Relaxed structures: Cmcm HfGe2(010) on P63/mmc Ru(10-10)

5 cells of HfGe2(010) on 6 of Ru(10-10), with [10-2] along [1-210]; the film is strained by +1.3% and −3.3% in the plane and +1.2% along its normal. The learned potential PET-MAD placed the film on the substrate, for up to three pairs of terminations. DFT then relaxed up to 6 Å on each side of the interface, with the rest of the substrate held and the rest of the film rigid, and the same atoms of each slab alone.

The interface (40 Ge, 20 Hf and 60 Ru atoms), relaxed in r2SCAN+rVV10:
120
Lattice="8.0975 0 0 0 8.5338 0 0 0 38.4" pbc="T T F"
Ru 0.001 3.196 6.845
Ru 2.7 3.196 6.845
Ru 5.399 3.196 6.845
Ru 0.001 7.463 6.845
Ru 2.7 7.463 6.845
Ru 5.399 7.463 6.845
Ru 1.352 1.063 7.506
Ru 4.051 1.063 7.506
Ru 6.75 1.063 7.506
Ru 1.352 5.33 7.506
Ru 4.051 5.33 7.506
Ru 6.75 5.33 7.506
Ru 1.349 3.199 9.03
Ru 4.048 3.199 9.03
Ru 6.747 3.199 9.03
Ru 1.349 7.466 9.03
Ru 4.048 7.466 9.03
Ru 6.747 7.466 9.03
Ru 0 1.065 9.8
Ru 2.699 1.065 9.8
Ru 5.398 1.065 9.8
Ru 0 5.332 9.8
Ru 2.699 5.332 9.8
Ru 5.398 5.332 9.8
Ru 2.698 3.2 11.384
Ru 5.397 3.2 11.384
Ru 8.097 3.2 11.384
Ru 2.698 7.466 11.384
Ru 5.397 7.466 11.384
Ru 8.097 7.466 11.384
Ru 1.343 1.07 12.14
Ru 4.054 5.329 12.14
Ru 4.05 1.067 12.155
Ru 6.748 1.064 12.154
Ru 1.348 5.332 12.155
Ru 6.747 5.335 12.153
Ru 1.349 3.197 13.712
Ru 4.049 3.202 13.712
Ru 6.748 3.199 13.717
Ru 4.063 7.446 13.708
Ru 1.335 7.487 13.708
Ru 6.748 7.466 13.754
Ru 0.006 1.069 14.509
Ru 2.68 1.072 14.455
Ru 5.373 1.072 14.461
Ru 0.025 5.327 14.46
Ru 2.718 5.326 14.455
Ru 5.392 5.33 14.509
Ru 2.699 7.466 15.935
Ru 0.038 3.18 16.011
Ru 5.36 3.218 16.011
Ru 2.699 3.199 16.072
Ru 5.397 7.423 16.06
Ru 0.001 7.509 16.059
Ru 4.022 0.974 16.671
Ru 1.376 5.424 16.671
Ru 6.677 1.088 16.762
Ru 6.818 5.311 16.759
Ru 1.396 1.123 16.927
Ru 4.002 5.274 16.928
Ge 6.751 3.2 18.21
Hf 2.701 7.465 18.576
Hf 4.251 2.538 18.706
Hf 1.153 3.859 18.706
Ge 0.244 6.447 18.704
Ge 5.158 8.483 18.703
Hf 7.685 0.524 19.03
Hf 5.816 5.872 19.03
Ge 1.968 1.421 19.49
Ge 3.437 4.976 19.491
Ge 3.634 0.563 21.033
Ge 0.18 2.436 20.986
Ge 5.224 3.961 20.987
Ge 1.77 5.835 21.032
Ge 6.751 7.465 21.115
Hf 5.949 1.473 21.896
Hf 2.702 3.198 21.858
Hf 7.553 4.924 21.896
Hf 4.292 6.555 21.881
Hf 1.112 8.376 21.881
Ge 7.561 0.638 24.035
Ge 1.893 1.492 24.016
Ge 4.322 2.345 24.035
Ge 6.752 3.199 24.016
Ge 1.083 4.051 24.035
Ge 3.513 4.906 24.016
Ge 5.941 5.758 24.035
Ge 0.274 6.612 24.016
Ge 2.703 7.465 24.035
Ge 5.132 8.319 24.016
Hf 3.51 0.638 26.19
Hf 0.271 2.345 26.19
Hf 5.129 4.052 26.19
Hf 1.89 5.758 26.19
Hf 6.749 7.465 26.19
Ge 5.939 1.491 26.92
Ge 2.7 3.198 26.92
Ge 7.558 4.905 26.92
Ge 4.319 6.612 26.92
Ge 1.08 8.319 26.92
Ge 7.557 0.639 28.793
Ge 4.318 2.346 28.793
Ge 1.079 4.053 28.793
Ge 5.937 5.759 28.793
Ge 2.698 7.466 28.793
Hf 1.889 1.492 29.213
Hf 6.747 3.199 29.213
Hf 3.508 4.906 29.213
Hf 0.269 6.612 29.213
Hf 5.128 8.319 29.213
Ge 3.507 0.647 31.534
Ge 5.939 1.498 31.492
Ge 0.268 2.353 31.534
Ge 2.7 3.205 31.492
Ge 5.127 4.06 31.534
Ge 7.558 4.912 31.492
Ge 1.888 5.767 31.534
Ge 4.319 6.618 31.492
Ge 6.746 7.474 31.534
Ge 1.08 8.325 31.492

The strained slab of Cmcm HfGe2(010) alone (40 Ge and 20 Hf atoms), relaxed in r2SCAN+rVV10:
60
Lattice="8.0975 0 0 0 8.5338 0 0 0 25.6" pbc="T T F"
Ge 1.909 1.485 6.281
Ge 6.767 3.192 6.281
Ge 3.528 4.899 6.281
Ge 0.289 6.605 6.281
Ge 5.148 8.312 6.281
Hf 7.577 0.632 6.496
Hf 4.338 2.339 6.496
Hf 1.099 4.046 6.496
Hf 5.957 5.752 6.496
Hf 2.718 7.459 6.496
Ge 3.524 0.636 8.537
Ge 0.285 2.342 8.537
Ge 5.143 4.049 8.537
Ge 1.904 5.756 8.537
Ge 6.763 7.463 8.537
Hf 5.953 1.489 9.413
Hf 2.714 3.196 9.413
Hf 7.573 4.903 9.413
Hf 4.333 6.61 9.413
Hf 1.095 8.316 9.413
Ge 1.905 1.489 11.538
Ge 6.763 3.196 11.538
Ge 3.524 4.903 11.538
Ge 0.285 6.61 11.538
Ge 5.144 8.316 11.538
Ge 7.572 0.635 11.556
Ge 4.333 2.342 11.556
Ge 1.094 4.049 11.556
Ge 5.953 5.755 11.556
Ge 2.714 7.462 11.556
Hf 3.521 0.636 13.711
Hf 0.282 2.342 13.711
Hf 5.14 4.049 13.711
Hf 1.901 5.756 13.711
Hf 6.76 7.463 13.711
Ge 5.95 1.489 14.441
Ge 2.711 3.196 14.441
Ge 7.569 4.902 14.441
Ge 4.33 6.609 14.441
Ge 1.091 8.316 14.441
Ge 7.568 0.636 16.314
Ge 4.329 2.343 16.314
Ge 1.09 4.05 16.314
Ge 5.949 5.757 16.314
Ge 2.71 7.463 16.314
Hf 1.9 1.49 16.734
Hf 6.758 3.196 16.734
Hf 3.519 4.903 16.734
Hf 0.28 6.61 16.734
Hf 5.139 8.317 16.734
Ge 5.95 1.496 19.014
Ge 2.711 3.202 19.014
Ge 7.569 4.909 19.014
Ge 4.33 6.616 19.014
Ge 1.091 8.323 19.014
Ge 3.519 0.644 19.055
Ge 0.28 2.351 19.055
Ge 5.138 4.058 19.055
Ge 1.899 5.764 19.055
Ge 6.758 7.471 19.055

The interface (40 Ge, 20 Hf and 60 Ru atoms), relaxed in r2SCAN+rVV10:
120
Lattice="8.0975 0 0 0 8.5338 0 0 0 38.4" pbc="T T F"
Ru 0.001 3.196 6.993
Ru 2.7 3.196 6.993
Ru 5.399 3.196 6.993
Ru 0.001 7.463 6.993
Ru 2.7 7.463 6.993
Ru 5.399 7.463 6.993
Ru 1.352 1.063 7.655
Ru 4.051 1.063 7.655
Ru 6.75 1.063 7.655
Ru 1.352 5.33 7.655
Ru 4.051 5.33 7.655
Ru 6.75 5.33 7.655
Ru 1.349 3.199 9.179
Ru 4.048 3.199 9.179
Ru 6.747 3.199 9.179
Ru 1.349 7.466 9.179
Ru 4.048 7.466 9.179
Ru 6.747 7.466 9.179
Ru 0 1.065 9.948
Ru 2.699 1.065 9.948
Ru 5.398 1.065 9.948
Ru 0 5.332 9.948
Ru 2.699 5.332 9.948
Ru 5.398 5.332 9.948
Ru 2.698 3.2 11.533
Ru 5.397 3.2 11.533
Ru 8.097 3.2 11.533
Ru 2.698 7.466 11.533
Ru 5.397 7.466 11.533
Ru 8.097 7.466 11.533
Ru 1.353 1.067 12.306
Ru 4.057 1.071 12.304
Ru 6.753 1.069 12.302
Ru 1.342 5.33 12.309
Ru 4.044 5.328 12.306
Ru 6.741 5.333 12.305
Ru 1.352 3.195 13.878
Ru 4.043 3.206 13.88
Ru 6.751 3.197 13.87
Ru 1.342 7.471 13.872
Ru 4.062 7.464 13.865
Ru 6.747 7.46 13.865
Ru 0.007 1.07 14.626
Ru 2.735 1.071 14.627
Ru 5.417 1.073 14.623
Ru 2.676 5.323 14.635
Ru 5.387 5.323 14.641
Ru 8.074 5.321 14.637
Ru 2.699 7.476 16.127
Ru 5.438 7.454 16.14
Ru 8.062 7.457 16.145
Ru 0 3.189 16.163
Ru 2.711 3.205 16.176
Ru 5.395 3.192 16.167
Ru 1.387 1.065 16.894
Ru 1.321 5.362 16.938
Ru 4.006 5.392 16.943
Ru 4.102 1.023 16.983
Ru 6.795 1.066 16.978
Ru 6.71 5.276 17.027
Ge 1.41 7.488 18.399
Ge 3.927 7.49 18.507
Ge 5.452 2.556 18.64
Ge 8.041 3.909 18.66
Ge 2.559 4.336 18.781
Ge 2.895 1.835 18.91
Ge 0.312 1.356 18.997
Ge 6.151 0.033 19.062
Ge 5.07 5.136 19.076
Ge 7.389 6.345 19.112
Hf 2.193 0.063 20.995
Hf 3.854 3.477 21.064
Hf 7.02 1.807 21.189
Hf 0.63 5.162 21.185
Hf 5.476 6.933 21.153
Ge 3.038 6.07 21.718
Ge 4.598 0.919 21.763
Ge 1.412 2.621 21.805
Ge 6.274 4.357 21.817
Ge 7.911 7.769 21.834
Ge 6.27 0.091 23.584
Ge 3.031 1.798 23.584
Ge 7.889 3.505 23.584
Ge 4.651 5.211 23.584
Ge 1.411 6.918 23.584
Hf 0.602 0.944 24.314
Hf 5.461 2.651 24.314
Hf 2.222 4.358 24.314
Hf 7.08 6.064 24.314
Hf 3.841 7.771 24.314
Ge 2.223 0.088 26.487
Ge 4.653 0.942 26.469
Ge 7.082 1.795 26.487
Ge 1.414 2.649 26.469
Ge 3.843 3.502 26.487
Ge 6.272 4.356 26.469
Ge 0.604 5.208 26.487
Ge 3.033 6.063 26.469
Ge 5.462 6.915 26.487
Ge 7.892 7.769 26.469
Hf 6.268 0.087 28.617
Hf 3.029 1.793 28.617
Hf 7.887 3.5 28.617
Hf 4.648 5.207 28.617
Hf 1.409 6.914 28.617
Ge 0.599 0.942 29.367
Ge 5.457 2.649 29.367
Ge 2.219 4.355 29.367
Ge 7.077 6.062 29.367
Ge 3.838 7.769 29.367
Hf 4.65 0.942 31.334
Hf 1.411 2.648 31.334
Hf 6.27 4.355 31.334
Hf 3.031 6.062 31.334
Hf 7.889 7.769 31.334
Ge 2.223 0.086 31.478
Ge 7.081 1.793 31.478
Ge 3.843 3.499 31.478
Ge 0.604 5.206 31.478
Ge 5.462 6.913 31.478

The strained slab of Cmcm HfGe2(010) alone (40 Ge and 20 Hf atoms), relaxed in r2SCAN+rVV10:
60
Lattice="8.0975 0 0 0 8.5338 0 0 0 25.6" pbc="T T F"
Ge 0.61 0.928 6.366
Ge 5.47 2.635 6.366
Ge 2.227 4.344 6.36
Ge 7.085 6.049 6.385
Ge 3.852 7.755 6.377
Ge 6.279 0.075 6.574
Ge 3.038 1.784 6.571
Ge 7.898 3.486 6.577
Ge 4.658 5.199 6.571
Ge 1.418 6.901 6.566
Hf 2.229 0.074 8.796
Hf 7.088 1.781 8.799
Hf 3.85 3.489 8.794
Hf 0.611 5.196 8.798
Hf 5.469 6.902 8.802
Ge 4.658 0.928 9.311
Ge 1.421 2.635 9.309
Ge 6.279 4.341 9.312
Ge 3.04 6.048 9.309
Ge 7.899 7.755 9.311
Ge 6.28 0.074 11.154
Ge 3.041 1.781 11.154
Ge 7.899 3.487 11.154
Ge 4.66 5.194 11.154
Ge 1.421 6.901 11.154
Hf 0.612 0.927 11.884
Hf 5.471 2.634 11.884
Hf 2.232 4.341 11.884
Hf 7.09 6.047 11.884
Hf 3.851 7.754 11.884
Ge 4.663 0.925 14.038
Ge 1.424 2.632 14.038
Ge 6.282 4.339 14.038
Ge 3.043 6.045 14.038
Ge 7.902 7.752 14.038
Ge 2.233 0.071 14.056
Ge 7.091 1.778 14.056
Ge 3.852 3.484 14.056
Ge 0.613 5.191 14.056
Ge 5.472 6.898 14.056
Hf 6.278 0.069 16.187
Hf 3.039 1.776 16.187
Hf 7.897 3.483 16.187
Hf 4.658 5.19 16.187
Hf 1.419 6.897 16.187
Ge 0.609 0.925 16.937
Ge 5.467 2.631 16.937
Ge 2.228 4.338 16.937
Ge 7.087 6.045 16.937
Ge 3.848 7.752 16.937
Hf 4.66 0.924 18.904
Hf 1.421 2.631 18.904
Hf 6.279 4.338 18.904
Hf 3.04 6.045 18.904
Hf 7.899 7.752 18.904
Ge 2.233 0.069 19.048
Ge 7.091 1.775 19.048
Ge 3.852 3.482 19.048
Ge 0.613 5.189 19.048
Ge 5.472 6.896 19.048
